Relaxed structures: amorphous SiO2/HfO2 with an oxide layer of 75% Mg and 25% In

Each slab has the added oxide between SiO2 below and HfO2 above. Learned potentials melted, quenched and relaxed it. DFT then relaxed only its middle, for up to 12 steps.

A slab (Hf24In2Mg6O105Si24), relaxed in r2SCAN:
161
Lattice="10.5 0 0 0 10.5 0 0 0 28" pbc="T T F"
O 7.371 4.934 5.19
O 4.651 5.591 5.162
O 1.428 1.684 5.437
O 9.384 2.866 5.432
O 2.756 3.813 5.398
O 6.246 7.569 5.376
O 9.777 0.232 5.701
Si 6.162 5.963 5.679
O 4.251 1.66 5.864
Si 10.389 1.69 6.005
O 6.855 2.518 6.042
Si 8.045 3.649 6.018
Si 3.29 5.213 5.981
O 2.093 6.323 5.993
O 6.211 10.37 6.003
Si 2.782 2.344 6.086
O 8.3 8.687 6.15
O 0.492 8.458 6.34
Si 6.706 8.83 6.322
Si 5.757 1.38 6.477
Si 9.676 9.382 6.585
Si 1.117 7.121 7.031
O 6.214 5.723 7.284
O 8.59 4.231 7.458
O 3.717 4.89 7.511
O 10.267 6.33 7.517
O 10.495 1.789 7.637
O 2.528 2.356 7.705
O 6.161 8.542 7.819
O 5.701 1.542 8.09
O 9.468 9.701 8.156
O 0.676 4.146 8.322
Si 9.78 4.975 8.283
Si 5.046 5.304 8.316
O 2.06 7.514 8.303
Si 1.121 2.605 8.479
Si 5.224 8.305 9.137
O 3.889 9.287 9.114
O 5.546 4.035 9.201
O 4.698 6.664 9.185
Si 5.651 2.419 9.434
O 9.228 5.502 9.742
Si 9.934 9.588 9.669
Mg 2.575 6.4 9.773
O 1.056 9.584 9.789
O 1.514 1.921 9.911
Si 2.6 9.221 10.146
O 4.324 1.969 10.235
O 9.218 8.211 10.154
O 9.305 0.456 10.314
O 7.021 2.061 10.26
O 2.101 4.61 10.327
O 6.064 8.565 10.46
Si 2.854 1.656 10.814
Si 9.258 6.733 10.823
Si 8.34 1.522 11.025
O 2.85 7.936 11.068
O 2.905 0.049 11.256
O 9.183 2.771 11.624
O 0.191 6.669 11.628
Si 2.052 4.154 11.828
O 8.092 6.655 11.982
O 2.651 2.623 12.113
In 6.676 8.129 12.319
O 7.885 0.655 12.35
O 3.106 5.231 12.483
O 0.667 4.155 12.714
O 10.196 9.046 12.67
Mg 3.704 9.53 12.93
Si 9.938 3.131 13.043
Si 0.296 7.624 12.957
O 5.649 9.972 12.993
O 4.656 7.426 13.113
Si 3.227 6.622 13.208
O 1.947 7.629 13.41
Si 6.699 0.588 13.486
O 0.071 1.74 13.624
Mg 9.5 10.499 13.676
O 6.207 2.047 13.927
O 8.884 3.767 14.118
O 10.277 6.827 14.288
Mg 8.603 5.815 14.493
O 7.039 7.846 14.597
O 6.655 5.105 14.662
O 3.191 10.168 14.749
O 7.643 10.498 14.678
O 3.393 6.125 14.78
In 1.671 1.106 14.876
Hf 5.417 6.614 15.001
O 0.118 10.143 15.185
Hf 6.95 3.245 15.314
Mg 1.492 6.723 15.28
O 2.204 2.731 16.249
Hf 6.915 9.323 16.195
O 5.056 8.166 16.28
O 8.952 5.548 16.511
O 5.275 3.005 16.611
O 1.805 8.171 16.584
O 5.388 0.104 16.716
O 5.026 5.625 16.737
O 8.024 2.508 16.777
O 1.693 5.403 16.768
Hf 3.523 9.515 16.838
O 1.833 0.24 16.958
Hf 3.511 4.204 17.017
Hf 0.147 9.527 17.018
Mg 10.449 4.382 17.099
O 8.641 10.105 17.091
O 7.143 7.895 17.693
O 10.485 2.666 17.989
O 10.291 7.851 18.069
Hf 8.793 1.358 18.179
Hf 5.184 1.569 18.161
Hf 1.747 1.765 18.244
Hf 8.673 6.536 18.189
Hf 5.292 6.903 18.245
Hf 1.728 6.837 18.257
O 3.552 8.073 18.365
O 3.474 2.89 18.515
O 3.622 0.322 18.614
O 0.068 0.266 18.718
O 3.45 5.539 18.699
O 6.937 0.769 18.783
O 0.001 5.489 18.779
O 6.919 5.609 18.791
O 1.74 1.522 20.373
O 5.234 1.52 20.367
O 8.743 1.523 20.365
O 1.74 6.771 20.369
O 5.238 6.771 20.369
O 8.741 6.774 20.367
O 1.738 4.248 20.563
O 5.235 4.25 20.558
O 8.737 4.252 20.56
O 1.741 9.497 20.561
O 5.236 9.499 20.565
O 8.74 9.503 20.561
Hf 3.488 0.118 20.858
Hf 6.988 0.117 20.852
Hf 10.491 0.119 20.854
Hf 3.487 5.369 20.854
Hf 6.987 5.369 20.852
Hf 10.487 5.368 20.853
Hf 5.236 2.783 21.948
Hf 8.738 2.782 21.948
Hf 8.739 8.035 21.949
Hf 1.738 2.784 21.955
Hf 1.738 8.033 21.952
Hf 5.238 8.032 21.953
O 3.489 1.495 22.327
O 6.989 1.493 22.318
O 10.488 1.494 22.324
O 3.487 6.744 22.324
O 6.989 6.744 22.321
O 10.489 6.745 22.321
O 3.488 3.936 22.38
O 6.985 3.933 22.374
O 10.485 3.935 22.378
O 3.487 9.185 22.385
O 6.988 9.185 22.378
O 10.489 9.187 22.379

A slab (Hf24In2Mg6O105Si24), relaxed in r2SCAN:
161
Lattice="10.5 0 0 0 10.5 0 0 0 28" pbc="T T F"
O 0.847 8.879 5.062
O 0.932 1.259 5.278
O 0.265 6.257 5.389
O 2.784 7.264 5.404
Si 1.23 7.497 5.832
Si 0.783 10.255 5.913
O 1.045 3.868 5.983
O 5.348 8.243 6.014
O 8.918 4.305 6.051
O 4.71 5.647 6.142
Si 10.377 4.962 6.296
Si 4.135 7.156 6.261
Si 1.398 2.364 6.407
O 9.794 10.191 6.51
O 8.168 1.87 6.633
O 2.973 2.084 6.708
O 4.761 0.127 6.799
O 6.418 3.913 6.829
O 2.071 10.156 6.931
Si 7.937 3.423 7.006
O 7.31 9.97 7.014
Si 5.804 9.42 7.082
Si 8.584 0.428 7.256
Si 3.33 0.616 7.338
Si 5.347 4.935 7.458
O 1.03 7.616 7.462
O 0.608 2.029 7.788
O 3.703 7.353 7.82
O 10.328 5.417 7.858
O 4.253 4.157 8.367
O 5.888 6.121 8.48
O 8.192 3.64 8.579
Si 0.256 6.779 8.627
O 5.713 8.797 8.586
O 9.165 0.664 8.778
O 3.46 0.611 8.945
Si 4.938 7.411 8.877
Si 10.462 1.549 9.154
O 9.604 7.637 9.33
Si 3.781 2.718 9.362
O 1.288 6.284 9.807
O 0.862 0.556 10.052
O 10.027 2.861 10.095
O 2.442 3.078 10.134
Si 8.453 3.394 10.132
O 5.047 2.432 10.345
O 4.449 7.521 10.366
O 7.563 2.277 10.888
O 8.173 4.763 10.917
Si 9.336 7.872 10.915
O 7.838 7.326 11.166
O 9.418 9.475 11.2
Si 1.353 6.192 11.43
Si 0.2 10.483 11.427
Si 6.072 1.964 11.498
In 1.185 2.841 11.842
Si 7.375 5.872 11.796
O 0.042 7.197 11.825
O 5.722 5.816 11.851
Si 4.491 6.98 11.875
O 6.191 0.446 12.002
O 2.891 6.458 11.951
O 10.046 1.238 12.167
O 0.782 4.851 12.185
O 1.32 9.761 12.326
Mg 8.163 0.306 12.685
O 5.808 2.808 12.889
O 5.12 8.097 12.865
O 2.2 1.657 13.132
O 7.977 5.914 13.279
Mg 5.011 10.043 13.277
Si 1.863 0.165 13.623
O 7.987 9.065 13.642
Mg 9.876 5.51 13.84
Mg 6.836 7.511 13.857
O 3.24 9.965 14.091
O 8.436 1.249 14.339
Si 5.747 2.527 14.488
O 3.366 6.77 14.504
O 9.63 3.75 14.743
In 9.677 8.942 14.679
O 0.725 10.371 14.789
O 5.487 0.966 14.945
O 1.71 3.962 14.926
O 10.478 7.062 15.023
Si 8.592 2.575 15.158
O 4.692 3.573 15.178
Mg 2.966 8.455 15.24
O 7.032 3.142 15.339
Hf 3.265 5.101 15.291
O 6.353 7.021 15.596
Hf 0.57 3.693 16.488
O 9.184 2.334 16.696
O 1.906 5.702 16.735
O 1.722 8.711 16.741
O 4.231 8.947 16.776
O 1.243 1.859 16.936
O 9.61 8.96 16.869
Mg 0.655 10.49 16.859
Hf 5.237 0.277 17.03
O 4.009 1.94 17.091
O 4.482 5.428 17.054
O 9.815 5.359 17.07
Hf 0.412 7.15 17.099
Hf 5.4 3.505 17.301
Hf 5.652 7.448 17.256
O 6.678 9.373 17.509
O 6.501 1.669 17.757
O 7.129 4.07 18.121
O 1.788 3.807 18.399
O 7.221 7.04 18.422
Hf 2.578 1.898 18.492
Hf 8.312 2.123 18.5
Hf 8.499 5.438 18.549
Hf 2.955 5.501 18.55
Hf 2.86 8.919 18.509
Hf 8.372 8.898 18.463
O 1.682 0.052 18.661
O 1.755 7.165 18.778
O 4.286 0.09 18.899
O 9.122 0.277 18.905
O 9.651 7.269 18.922
O 4.337 3.74 18.999
O 4.303 7.25 18.968
O 9.508 3.667 19.076
O 3.099 1.969 20.636
O 8.346 1.968 20.632
O 3.094 5.461 20.638
O 8.343 5.461 20.639
O 3.097 8.96 20.639
O 8.345 8.958 20.637
O 0.371 1.964 20.832
O 5.623 1.963 20.828
O 0.369 5.463 20.841
O 5.62 5.462 20.835
O 0.371 8.96 20.835
O 5.621 8.961 20.832
Hf 4.509 0.213 21.121
Hf 9.759 0.212 21.119
Hf 4.506 3.712 21.12
Hf 9.756 3.712 21.125
Hf 4.506 7.21 21.122
Hf 9.757 7.212 21.128
Hf 1.844 1.963 22.22
Hf 7.093 1.963 22.216
Hf 1.843 5.461 22.224
Hf 7.091 5.461 22.223
Hf 1.842 8.961 22.223
Hf 7.091 8.96 22.22
O 0.696 0.213 22.646
O 3.137 0.214 22.591
O 5.946 0.214 22.645
O 8.385 0.215 22.586
O 3.135 3.712 22.594
O 5.944 3.711 22.645
O 8.385 3.711 22.596
O 3.134 7.211 22.593
O 5.943 7.213 22.648
O 8.384 7.212 22.598
O 0.694 3.71 22.651
O 0.694 7.214 22.655
